Relaxed structures: Fd-3m Lu2Ti2O7(110) on F-43m BeTe(110)

1 cell of Lu2Ti2O7(110) on 3 of BeTe(110), with [1-10] along [1-1-2]; the film is strained by −1.6% and −1.6% in the plane and +1.5% along its normal. The learned potential PET-MAD placed the film on the substrate, for up to three pairs of terminations. DFT then relaxed up to 6 Å on each side of the interface, with the rest of the substrate held and the rest of the film rigid, and the same atoms of each slab alone.

The interface (30 Be, 24 Lu, 84 O, 30 Te and 24 Ti atoms), relaxed in r2SCAN+rVV10:
192
Lattice="3.9915 5.6448 0 -7.983 5.6448 0 0 0 56" pbc="T T F"
Te 0.005 1.301 6.782
Te -3.986 6.946 6.782
Te 0.005 6.946 6.782
Be -1.99 2.413 7.423
Be -5.982 8.058 7.423
Be -1.99 8.058 7.423
Be 0.002 0.013 8.863
Te -5.985 4.237 8.946
Te -1.993 4.237 8.946
Te 1.998 4.237 8.946
Be -3.989 5.658 8.863
Be 0.002 5.658 8.863
Te 0.002 1.399 10.91
Be -1.994 2.812 10.937
Te -3.989 7.044 10.91
Te 0.002 7.044 10.91
Be -5.985 8.457 10.937
Be -1.994 8.457 10.937
Be 0 0 12.907
Te -5.987 4.234 12.907
Te -1.996 4.234 12.907
Te 1.996 4.234 12.907
Be -3.991 5.645 12.907
Be 0 5.645 12.907
Te 0 1.411 14.903
Be -1.996 2.822 14.903
Be 1.996 2.822 14.903
Te -3.991 7.056 14.903
Te 0 7.056 14.903
Be -1.996 8.467 14.903
Be 0 0 16.898
Te -5.987 4.234 16.898
Te -1.996 4.234 16.898
Te 1.996 4.234 16.898
Be -3.991 5.645 16.898
Be 0 5.645 16.898
Te 0 1.411 18.894
Be -1.996 2.822 18.894
Be 1.996 2.822 18.894
Te -3.991 7.056 18.894
Te 0 7.056 18.894
Be -1.996 8.467 18.894
Te -1.989 4.231 20.88
Te 1.993 4.219 20.903
Be -3.992 5.641 20.879
Be 0.004 5.643 20.873
Te -1.998 9.868 20.912
Be -3.99 11.276 20.871
Be -1.995 2.768 22.835
Te 0.002 7.062 22.833
Te 0.011 1.394 22.884
Te -3.997 7.07 22.892
Be 1.983 2.854 22.953
Be -1.969 8.476 22.953
Be -4.06 5.266 24.434
Be -4.003 10.88 24.451
Te -1.965 4.194 24.814
Be -0.008 5.717 24.862
Te 1.965 4.146 25.016
Te -2.011 9.761 25.098
O -0.257 6.535 26.13
O -3.396 3.095 27.641
Ti 0.597 6.871 27.609
Lu -1.259 3.516 27.689
O -1.506 1.345 27.76
O 0.522 4.864 28.119
O 0.526 2.412 28.827
O 3.181 4.737 29.249
Ti 1.479 3.934 29.349
O -4.598 6.042 29.35
O -0.263 7.013 29.346
Ti -0.504 0.936 29.351
Lu -4.359 3.77 29.403
O -2.152 4.517 29.406
O -2.347 8.726 29.487
Lu -2.457 6.66 29.699
O -1.624 1.658 30.585
O 0.603 4.623 30.845
O -7.314 6.125 30.829
Ti -5.419 6.62 30.897
O -5.554 8.542 30.851
Lu -3.5 9.53 30.992
Ti 0.528 6.642 31.133
Lu -1.559 3.892 31.325
O -3.629 2.872 31.419
O -5.277 4.811 31.536
O -1.251 6.194 31.544
O -3.622 7.078 31.497
O 1.281 6.199 32.831
Lu 1.604 3.69 32.859
Ti -4.507 3.843 32.927
O -2.764 4.732 32.95
O -6.113 7.101 32.935
O -4.401 10.13 32.929
Lu -0.341 0.958 33.045
O -0.458 3.084 32.961
Ti -2.493 6.665 32.982
O -2.111 8.505 32.965
O -3.609 2.887 34.425
O -5.288 4.74 34.419
O -1.3 6.169 34.42
O -3.599 7.102 34.425
Lu -1.456 3.816 34.708
Ti -5.442 6.634 34.711
Ti 0.543 6.636 34.708
Lu -3.45 9.456 34.709
O -1.603 1.461 34.995
O 0.699 4.74 34.999
O -7.287 6.168 34.999
O -5.604 8.53 34.997
Ti -0.455 0.992 36.49
O -0.119 2.865 36.495
Lu -4.448 3.812 36.492
Ti 1.538 3.814 36.491
O -2.433 4.505 36.493
O 3.192 4.766 36.49
O -4.794 6.188 36.492
Lu -2.449 6.635 36.492
O -0.106 7.078 36.493
O -2.471 8.768 36.492
O -1.603 1.457 37.989
O 0.7 4.74 37.984
O -7.288 6.169 37.985
O -5.605 8.532 37.989
Lu -1.454 3.811 38.273
Ti -5.444 6.636 38.273
Ti 0.545 6.634 38.276
Lu -3.452 9.46 38.273
O -3.608 2.885 38.562
O -5.288 4.74 38.564
O -1.299 6.168 38.564
O -3.599 7.106 38.56
Lu -0.453 0.99 40.057
O -0.475 3.124 40.057
Ti -4.449 3.814 40.056
Lu 1.539 3.812 40.057
O -2.796 4.766 40.055
O 1.193 6.188 40.057
Ti -2.451 6.637 40.055
O -6.093 7.078 40.057
O -2.115 8.509 40.059
O -4.429 10.15 40.058
O -5.288 4.74 41.549
O -3.609 2.887 41.554
O -1.3 6.169 41.55
O -3.599 7.102 41.554
Lu -1.456 3.816 41.838
Ti -5.442 6.634 41.841
Ti 0.543 6.636 41.838
Lu -3.45 9.456 41.838
O -1.603 1.461 42.125
O 0.699 4.74 42.129
O -7.287 6.168 42.129
O -5.604 8.53 42.126
Ti -0.514 1.036 43.612
O -0.1 2.857 43.604
Ti 1.476 3.852 43.613
O 3.206 4.752 43.586
Lu -2.297 6.595 43.645
O -2.425 8.733 43.587
Lu -4.357 3.68 43.656
O -2.37 4.461 43.686
O -4.705 6.109 43.681
O -0.087 7.083 43.651
O -7.225 6.167 45.037
O -5.599 8.471 45.034
O -1.606 1.405 45.114
O 0.765 4.761 45.111
Lu -3.565 9.538 45.181
Ti -5.437 6.63 45.297
Lu -1.498 3.849 45.656
Ti 0.606 6.591 45.734
O -3.56 2.864 45.82
O -5.375 4.649 45.802
O -1.26 6.121 45.819
O -3.551 7.232 45.803
O -6.093 7.098 47.131
O -4.233 10.013 47.109
Lu -0.413 0.958 47.173
O -0.373 3.049 47.212
Lu 1.585 3.786 47.176
Ti -4.495 3.947 47.246
Ti -2.592 6.641 47.246
O 1.393 6.035 47.317
O -2.8 4.769 47.364
O -1.566 8.129 47.762
O -5.268 4.84 48.686
O -3.693 7.073 48.686
Lu -3.341 9.391 48.848
Ti -5.706 6.826 48.862
O -7.423 6.09 49.167
O -5.591 8.686 49.167

The strained slab of Fd-3m Lu2Ti2O7(110) alone (24 Lu, 84 O and 24 Ti atoms), relaxed in r2SCAN+rVV10:
132
Lattice="3.9915 5.6448 0 -7.983 5.6448 0 0 0 35.84" pbc="T T F"
O -3.595 3.04 7.103
O -1.443 6.081 7.104
Lu -1.339 3.729 7.402
Ti 0.272 6.822 7.369
O -1.701 1.448 7.564
O 0.69 4.828 7.565
O 0.414 2.488 8.467
O 3.184 4.762 8.882
O -4.56 6.004 8.918
Ti -0.597 0.99 8.992
Ti 1.489 3.94 8.991
Lu -4.382 3.761 9.083
O -2.225 4.353 9.127
Lu -2.386 6.585 9.085
O -0.106 7.089 9.102
O -2.338 8.667 9.07
O -1.55 1.594 10.436
O 0.602 4.634 10.437
O -7.252 6.102 10.411
O -5.55 8.512 10.415
Ti -5.377 6.582 10.481
Lu -3.498 9.489 10.571
Ti 0.553 6.621 10.921
Lu -1.555 3.877 11.042
O -5.23 4.752 11.098
O -3.603 7.054 11.096
O -3.601 2.828 11.162
O -1.246 6.156 11.159
O 1.297 6.095 12.526
O -4.369 10.104 12.533
Lu -0.292 0.941 12.571
O -0.419 3.076 12.63
Lu 1.638 3.664 12.556
Ti -4.509 3.846 12.588
O -2.765 4.734 12.618
Ti -2.509 6.673 12.587
O -6.085 7.082 12.555
O -2.106 8.501 12.607
O -3.608 2.881 14.07
O -5.287 4.734 14.065
O -1.3 6.162 14.066
O -3.598 7.096 14.07
Lu -1.456 3.809 14.354
Ti -5.442 6.627 14.356
Ti 0.544 6.63 14.353
Lu -3.449 9.449 14.354
O -1.602 1.454 14.641
O 0.7 4.734 14.644
O -7.286 6.162 14.645
O -5.603 8.524 14.642
Ti -0.454 0.986 16.136
O -0.118 2.858 16.14
Lu -4.447 3.806 16.138
Ti 1.539 3.807 16.136
O -2.432 4.498 16.138
O 3.192 4.759 16.136
O -4.793 6.182 16.137
Lu -2.448 6.629 16.137
O -0.105 7.072 16.138
O -2.47 8.762 16.137
O -1.602 1.451 17.635
O 0.7 4.734 17.63
O -7.287 6.162 17.631
O -5.604 8.525 17.635
Lu -1.453 3.804 17.919
Ti -5.444 6.63 17.918
Ti 0.546 6.627 17.921
Lu -3.452 9.454 17.918
O -3.607 2.879 18.207
O -5.287 4.734 18.209
O -1.299 6.162 18.21
O -3.598 7.099 18.206
Lu -0.452 0.984 19.702
O -0.474 3.117 19.702
Ti -4.448 3.807 19.701
Lu 1.54 3.805 19.703
O -2.795 4.759 19.701
O 1.194 6.182 19.702
Ti -2.45 6.63 19.701
O -6.093 7.072 19.703
O -2.114 8.503 19.705
O -4.428 10.143 19.703
O -3.608 2.881 21.2
O -5.287 4.734 21.194
O -1.3 6.162 21.196
O -3.598 7.096 21.2
Lu -1.456 3.809 21.483
Ti -5.442 6.627 21.486
Ti 0.544 6.63 21.483
Lu -3.449 9.449 21.484
O -1.602 1.454 21.77
O 0.7 4.734 21.774
O -7.286 6.162 21.774
O -5.603 8.524 21.772
O -0.099 2.85 23.249
O 3.207 4.746 23.232
O -2.424 8.726 23.232
Ti -0.513 1.03 23.258
Lu -4.356 3.673 23.302
Ti 1.477 3.846 23.259
O -2.37 4.455 23.331
O -4.704 6.103 23.326
Lu -2.297 6.588 23.29
O -0.087 7.077 23.296
O -7.225 6.161 24.682
O -5.598 8.464 24.68
O -1.606 1.398 24.76
O 0.766 4.755 24.757
Lu -3.564 9.532 24.826
Ti -5.437 6.623 24.943
Lu -1.497 3.843 25.301
O -5.375 4.643 25.448
Ti 0.607 6.585 25.379
O -3.55 7.225 25.448
O -3.559 2.858 25.466
O -1.259 6.115 25.464
Lu -0.413 0.952 26.819
Lu 1.585 3.78 26.821
O -6.092 7.092 26.777
O -4.232 10.006 26.754
O -0.372 3.043 26.857
Ti -4.494 3.941 26.892
Ti -2.592 6.635 26.891
O -2.8 4.763 27.009
O 1.394 6.028 26.962
O -1.565 8.122 27.408
O -5.267 4.834 28.331
O -3.693 7.067 28.331
Ti -5.705 6.819 28.508
Lu -3.34 9.385 28.493
O -7.422 6.084 28.812
O -5.59 8.68 28.813
